Relaxed crystal structures

Bi2In2Te5 (P-3m1), relaxed in vdW-DF-cx:
{"group": "P-3m1", "cell": {"a": 4.423, "c": 16.975}, "sites": [["Te", "1a", 0, 0, 0], ["In", "2d", "1/3", "2/3", 0.1024], ["Te", "2d", "1/3", "2/3", 0.794], ["Bi", "2c", 0, 0, 0.3256], ["Te", "2d", "1/3", "2/3", 0.4264]]}

YBiTe3 (R3m), relaxed in vdW-DF-cx:
{"group": "R3m", "cell": {"a": 4.327, "c": 30.911}, "sites": [["Y", "3a", 0, 0, 0], ["Bi", "3a", 0, 0, 0.2009], ["Te", "3a", 0, 0, 0.3868], ["Te", "3a", 0, 0, 0.6051], ["Te", "3a", 0, 0, 0.8122]]}
